Relaxed point defects in ScAl3N4 (Cmmm)

Each is one defect in a periodic cell, named by the atoms that it adds and removes. Nearby atoms may have rearranged, and its site needn't be the most stable one. Unless it was free, the lattice is the bulk crystal's, which may come from another functional.

One interstitial Cu atom (Al36CuN48Sc12, charge +1), loosely relaxed in r2SCAN:
97
Lattice="8.3192 -5.9002 0 -8.3192 -5.9002 0 0 -5.9002 -8.8689" pbc="T T T"
N -2.011 -8.851 -8.85
Al 0.027 -8.851 -8.866
N 2.034 -8.851 -8.858
N -0.004 -16.165 -7.391
Cu -1.499 -14.752 -7.39
N -0.004 -13.338 -7.391
Al 2.06 -13.283 -7.391
N 4.135 -13.202 -7.391
N -4.188 -13.138 -7.391
Al -2.335 -12.776 -7.391
Al 5.983 -10.828 -7.391
N 4.13 -10.465 -7.391
N -4.184 -10.4 -7.39
Al -6.259 -10.319 -7.391
Al 2.088 -10.316 -7.391
Al -2.057 -10.205 -7.391
N 0.006 -10.23 -7.391
Al -2.058 -7.498 -7.391
N 0.005 -7.472 -7.391
Al 2.087 -7.386 -7.391
Al -4.226 -11.759 -5.863
Sc 0.01 -11.802 -5.91
N 2.138 -11.807 -5.909
Al 4.093 -11.844 -5.863
N -2.181 -11.721 -5.881
N -6.324 -8.851 -5.899
Sc -4.194 -8.851 -5.911
N -2.011 -8.851 -5.932
Al 0.027 -8.851 -5.916
N 2.034 -8.851 -5.924
Sc 4.234 -8.851 -5.911
N -2.181 -5.982 -5.881
Sc 0.009 -5.902 -5.908
N 2.138 -5.896 -5.91
Al 0.075 -14.752 -5.717
N 6.327 -8.851 -5.577
Al -2.081 -10.304 -4.457
N 0.005 -10.236 -4.453
N 0.004 -7.467 -4.452
Al -2.081 -7.398 -4.456
N 0.034 -13.352 -4.389
N -4.183 -10.406 -4.426
N 4.147 -10.429 -4.43
Al 2.09 -10.313 -4.449
Al -6.234 -7.361 -4.391
Al 2.09 -7.39 -4.449
Al 6.232 -7.364 -4.356
N -4.182 -7.296 -4.426
N 4.147 -7.274 -4.431
Al -2.088 -4.438 -4.355
N 0.036 -4.351 -4.39
Al 2.085 -4.442 -4.391
N -2.158 -11.801 -2.957
Sc 0.012 -11.802 -2.956
N 2.155 -11.801 -2.957
Sc -4.167 -8.851 -2.956
N -2.007 -8.851 -3.041
Al 0.008 -8.851 -3.014
N 2.008 -8.851 -2.98
Sc 4.152 -8.851 -2.957
Al -4.172 -5.901 -2.956
N -2.158 -5.901 -2.956
Sc 0.012 -5.901 -2.957
N 2.155 -5.902 -2.956
Al 4.147 -5.901 -2.957
N -6.311 -8.851 -2.933
N 6.312 -8.851 -2.871
Al 0.008 -2.951 -2.898
Al -2.089 -10.338 -1.557
Al -2.089 -7.364 -1.557
N 0.035 -10.252 -1.524
Al 2.084 -10.342 -1.522
N 0.033 -7.451 -1.524
Al -6.231 -7.389 -1.464
Al 2.084 -7.361 -1.522
Al 6.238 -7.398 -1.456
N -4.174 -7.274 -1.483
N 4.136 -7.296 -1.487
N -4.184 -4.506 -1.486
N 4.146 -4.528 -1.483
Al -2.081 -4.404 -1.456
Al 2.089 -4.413 -1.464
N 0.005 -4.336 -1.461
N 0.004 -1.567 -1.46
N -1.993 -8.851 -0.335
Al 0.074 -8.851 -0.196
Al 4.093 -5.944 -0.05
Sc -4.085 -8.851 -0.002
N 1.995 -8.851 -0.014
Sc 4.125 -8.851 -0.002
N 6.138 -5.982 -0.032
Sc -8.31 -5.902 -0.004
N -6.181 -5.896 -0.003
Al -4.226 -5.859 -0.05
Sc 0.01 -5.901 -0.003
N 2.138 -5.907 -0.004
N -2.181 -5.821 -0.032

One interstitial Cu atom (Al36CuN48Sc12, charge +2, atomic moments summing to 0.8 μB), loosely relaxed in r2SCAN:
97
Lattice="8.3192 -5.9002 0 -8.3192 -5.9002 0 0 -5.9002 -8.8689" pbc="T T T"
N -2.007 -8.852 -8.854
Al 0.026 -8.852 -8.868
N 2.031 -8.851 -8.857
N 0.003 -16.162 -7.391
Cu -1.469 -14.753 -7.391
N 0.001 -13.339 -7.391
Al 2.068 -13.28 -7.391
N 4.138 -13.202 -7.391
N -4.187 -13.145 -7.391
Al -2.339 -12.776 -7.391
Al 5.978 -10.829 -7.391
N 4.131 -10.458 -7.391
N -4.182 -10.4 -7.391
Al -6.252 -10.323 -7.391
Al 2.085 -10.318 -7.391
Al -2.061 -10.207 -7.391
N 0.003 -10.231 -7.391
Al -2.061 -7.496 -7.391
N 0.003 -7.473 -7.391
Al 2.084 -7.383 -7.391
Al -4.226 -11.758 -5.862
Sc 0.009 -11.792 -5.906
N 2.138 -11.807 -5.91
Al 4.092 -11.844 -5.861
N -2.181 -11.725 -5.882
N -6.32 -8.851 -5.897
Sc -4.189 -8.851 -5.909
N -2.007 -8.851 -5.927
Al 0.026 -8.852 -5.914
N 2.031 -8.851 -5.925
Sc 4.219 -8.851 -5.901
N -2.181 -5.978 -5.881
Sc 0.009 -5.911 -5.91
N 2.138 -5.896 -5.91
Al 0.091 -14.751 -5.71
N 6.33 -8.851 -5.589
Al -2.085 -10.309 -4.454
N 0.003 -7.465 -4.45
Al -2.085 -7.394 -4.454
N 0.027 -13.35 -4.394
N -4.182 -10.405 -4.425
N 4.144 -10.427 -4.43
Al 2.088 -10.317 -4.446
N 0.003 -10.235 -4.45
Al -6.231 -7.358 -4.394
Al 2.089 -7.386 -4.446
Al 6.224 -7.355 -4.359
N -4.181 -7.297 -4.425
N 4.145 -7.275 -4.431
Al -2.097 -4.447 -4.359
N 0.028 -4.354 -4.394
Al 2.089 -4.444 -4.394
N -2.159 -11.801 -2.957
Sc 0.012 -11.801 -2.959
N 2.154 -11.802 -2.957
Sc -4.171 -8.851 -2.957
N -2.003 -8.851 -3.029
Al 0.007 -8.851 -3.011
N 2.003 -8.851 -2.978
Sc 4.148 -8.851 -2.957
Al -4.174 -5.901 -2.956
N -2.159 -5.901 -2.957
Sc 0.012 -5.901 -2.954
N 2.153 -5.901 -2.956
Al 4.146 -5.901 -2.957
N -6.316 -8.851 -2.935
N 6.316 -8.852 -2.884
Al 0.007 -2.951 -2.902
Al -2.095 -10.348 -1.554
Al -2.094 -7.354 -1.554
N 0.03 -10.254 -1.519
Al 2.091 -10.343 -1.519
Al -6.228 -7.387 -1.467
N 0.029 -7.45 -1.519
Al 2.09 -7.359 -1.519
Al 6.236 -7.394 -1.459
N -4.172 -7.275 -1.483
N 4.14 -7.297 -1.488
N -4.18 -4.505 -1.487
N 4.146 -4.527 -1.482
Al -2.083 -4.41 -1.458
Al 2.09 -4.416 -1.467
N 0.005 -4.335 -1.463
N 0.004 -1.565 -1.462
N -1.989 -8.851 -0.324
Al 0.091 -8.851 -0.203
Al -4.226 -5.859 -0.051
Al 4.092 -5.944 -0.052
Sc -4.1 -8.851 -0.012
N 1.999 -8.851 -0.015
Sc 4.13 -8.851 -0.003
N 6.138 -5.978 -0.032
N -6.181 -5.896 -0.003
Sc 0.009 -5.891 -0.007
N 2.138 -5.907 -0.004
N -2.181 -5.824 -0.031
Sc 0.009 -0.011 -0.003
